Relaxed structures from a DFT study of interstitial O in amorphous InGaZnO4

They can include metastable forms and reference structures, such as a clean host or a free molecule. Learned potentials proposed many of the starting structures, and made any amorphous part.

A periodic cell (Ga24In24O97Zn24, charge -2), relaxed in HSE06:
169
Lattice="12.747 0 0 0 12.747 0 0 0 12.747" pbc="T T T"
O 6.687 2.839 -0.001
O 2.455 4.413 0.015
In 8.551 1.776 0.08
Ga 5.22 6.442 0.108
O 10.54 6.931 0.111
In 6.925 9.931 0.087
O 8.231 12.325 0.187
O 9.725 3.439 0.264
O 6.94 5.515 0.411
Zn 4.985 2.019 0.533
Ga 9.941 11.547 0.501
O 6.023 8.107 0.563
O 8.98 9.646 0.588
In 3.302 11.644 0.629
O 11.273 0.072 0.686
In 0.324 3.284 0.754
O 1.518 12.734 1.042
O 0.967 6.755 1.257
Zn 3.491 8.704 1.299
O 0.064 10.34 1.466
O 3.968 0.721 1.551
O 4.58 5.7 1.682
Zn 7.198 7.005 1.667
Zn 6.693 4.105 1.8
Zn 3.407 4.159 1.857
Ga 10.579 6.936 1.917
Zn 10.128 3.929 2.047
Zn 12.486 12.207 2.115
O 8.102 1.624 2.155
O 1.849 2.966 2.153
O 5.094 3.099 2.235
O 11.665 2.7 2.265
O 6.99 10.331 2.268
Ga 2.211 1.167 2.355
O 3.812 10.455 2.38
O 9.635 11.417 2.45
In 7.753 12.378 2.426
O 8.819 7.262 2.529
O 11.262 5.422 2.609
O 11.059 8.492 2.767
In 9.04 9.342 2.75
O 8.287 4.303 2.962
O 3.384 7.828 3.005
Ga 12.494 9.543 3.062
In 1.533 6.772 3.212
Ga 5.435 10.601 3.234
Zn 5.085 1.508 3.307
O 0.614 0.809 3.415
O 6.453 6.413 3.423
Ga 4.551 6.398 3.45
O 5.91 12.395 3.613
O 2.921 5.159 3.665
O 11.986 11.096 3.923
O 3.209 1.548 4.023
Ga 11.961 2.123 3.98
O 1.119 8.796 4.046
In 8.415 2.437 4.075
Ga 8.031 5.793 4.203
Zn 3 9.59 4.172
O 8.361 0.201 4.538
In 10.074 11.692 4.581
O 10.226 3.287 4.726
In 2.322 3.463 4.734
In 11.363 5.222 4.658
O 5.091 9.54 4.66
O 9.002 9.798 4.763
O 6.49 2.011 4.904
O 0.395 6.31 4.905
Zn 0.417 12.307 4.875
O 11.218 0.777 5.04
O 0.226 3.405 4.959
O 9.637 6.367 4.972
O 2.368 11.496 5.025
O 4.528 6.835 5.293
Ga 6.645 0.174 5.394
Ga 3.198 0.344 5.426
O 7.612 4.551 5.645
Ga 5.735 8.172 5.745
O 4.04 3.573 5.961
Zn 5.936 3.563 5.964
O 7.384 7.289 6.021
In 0.513 7.961 6.124
In 9.428 8.178 6.059
O 11.467 8.944 6.128
O 4.845 12.694 6.066
Zn 3.865 5.544 6.519
O 2.201 1.335 6.611
Zn 9.485 3.893 6.581
O 2.183 9.068 6.717
O 10.086 11.725 6.724
O 11.343 4.884 6.815
Zn 1.853 10.911 6.849
O 0.155 12.015 6.778
Ga 0.125 3.802 6.944
O 1.874 4.381 6.913
Zn 11.659 10.556 7.094
O 7.115 12.271 7.132
In 10.816 0.914 7.175
Ga 7.285 5.779 7.199
O 5.475 8.9 7.403
O 12.477 2.111 7.536
O 9.237 2.161 7.516
O 5.62 5.027 7.494
Ga 8.582 11.36 7.732
O 8.368 9.533 7.807
In 3.146 2.861 7.864
Ga 0.976 0.619 7.955
O 10.073 7.235 7.965
O 8.631 4.818 8.136
O 3.322 6.701 8.085
In 5.199 12.427 8.075
O 0.253 7.164 8.207
In 3.611 8.816 8.264
Ga 11.5 5.974 8.403
O 4.72 1.674 8.484
O 2.151 11.956 8.453
O 0.078 4.46 8.875
O 6.98 6.831 8.915
Zn 9.939 8.995 8.898
In 1.734 5.699 9.018
O 11.607 10 8.983
O 4.592 10.782 9.149
O 11.907 0.339 9.169
In 6.705 8.928 9.167
O 1.729 1.856 9.272
In 5.007 5.997 9.293
O 9.351 11.752 9.347
In 8.68 2.913 9.403
O 3.377 4.372 9.416
Zn 0.246 8.616 9.61
In 8.893 6.353 9.671
O 2.096 9.383 9.743
In 12.518 2.524 9.862
O 6.624 3.351 9.969
O 4.764 8.086 10.004
Ga 11.232 11.559 10.018
Ga 5.53 1.929 10.126
Ga 2.019 11.223 10.121
O 6.081 0.155 10.158
O 10.628 3.106 10.191
O 10.917 5.96 10.202
O 8.889 8.323 10.407
O 6.875 10.377 10.723
Zn 8.046 12.272 10.695
O 8.525 1.39 10.823
Ga 5.151 11.414 10.822
O 1.42 6.545 10.929
Zn 2.472 1.319 11.015
O 8.605 4.755 10.971
O 0.416 11.421 11.052
Zn 3.256 8.56 11.178
O 3.21 12.211 11.166
Zn 3.601 4.064 11.292
O 5.228 5.312 11.299
O 4.2 2.195 11.441
O 12.287 8.526 11.421
Ga 10.434 4.35 11.549
Ga 6.914 4.335 11.633
O 10.526 10.869 11.6
Zn 12.218 6.523 11.734
O 0.68 1.947 11.786
In 10.23 8.757 11.915
O 12.166 4.592 12.233
Zn 0.098 0.145 12.322
Zn 0.565 9.82 12.47
Ga 2.027 6.195 12.65
O 3.541 7.268 12.587
O 2.561 9.766 12.618
O 5.226 11.15 12.626
